Relaxed surfaces of Cu2HgSiS4 (I-4)

Miller indices refer to the conventional cell with roughly a = 5.5 Å, c = 10.5 Å. A slab's termination, or an adsorbate's site, needn't be the most stable one. Unless it was free, the lattice is the bulk crystal's, which may come from another functional.

A (101) slab (6 Cu, 3 Hg, 12 S and 3 Si atoms), relaxed in r2SCAN with the first 8 atoms held:
24
Lattice="5.3655 0 0 -2.6827 5.9989 0 0 0 27.9015" pbc="T T F"
S 4.212 0.747 11.869
Hg 0 4.799 12.433
S 1.375 2.783 13.136
Si 0 1.2 13.633
S -1.53 5.516 14.329
Cu 2.683 3.599 14.833
S 3.99 1.752 15.198
Cu 2.683 0 16.032
S -1.011 3.202 7.038
Hg 3.022 1.411 7.998
S 1.37 5.173 8.283
Si -0.002 3.643 8.805
S 1.122 1.923 9.572
Cu 2.649 5.98 9.963
S -1.375 4.17 10.436
Cu 2.686 2.414 11.195
S 1.544 4.347 16.712
Hg -0.003 2.399 17.181
S 1.376 0.348 17.901
Si 2.677 4.786 18.487
Cu 3.021 0.874 19.248
S 3.741 3.021 19.195
Cu 0.051 4.16 19.89
S 1.709 5.456 20.272

A (101) slab (12 Cu, 6 Hg, 24 S and 6 Si atoms), relaxed in r2SCAN with the first 18 atoms held:
48
Lattice="5.3655 0 0 0 11.9979 0 0 0 28.5371" pbc="T T F"
Cu 2.683 0 11.869
Cu 0 5.999 11.869
S 1.53 4.346 12.505
S 4.212 10.345 12.505
Hg 0 2.4 13.069
Hg 2.683 8.399 13.069
S 1.375 0.384 13.771
S 4.058 6.383 13.771
Si 2.683 4.799 14.269
Si 0 10.798 14.269
S 3.836 3.117 14.965
S 1.153 9.115 14.965
Cu 2.683 1.2 15.468
Cu 0 7.199 15.468
S 1.308 5.352 15.834
S 3.99 11.351 15.834
Cu 0 3.6 16.668
Cu 2.683 9.599 16.668
S 1.943 6.758 7.494
S 4.434 0.702 7.588
Cu 2.787 1.961 8.113
Hg 0.102 5.68 8.483
Hg 2.922 10.937 8.671
S 4.114 8.798 8.873
S 1.125 3.002 8.953
Si 2.705 7.285 9.411
Si 5.356 1.268 9.462
S 3.799 5.525 10.177
S 1.099 11.545 10.198
Cu 2.623 3.599 10.616
Cu 5.312 9.591 10.65
S 3.947 1.755 11.003
S 1.313 7.764 10.964
S 1.419 1.889 17.275
S 4.178 7.919 17.295
Hg 2.538 6.209 18.129
Hg 5.267 11.948 18.093
S 3.915 4.02 18.386
S 1.311 9.936 18.441
Si 2.549 2.481 19.024
Si 5.243 8.415 19.17
Cu 0.173 4.662 19.724
Cu 2.959 10.559 19.748
S 3.554 0.725 19.844
S 0.969 6.728 19.927
Cu 5.263 1.859 20.448
S 1.538 3.192 20.748
S 4.184 9.08 20.783
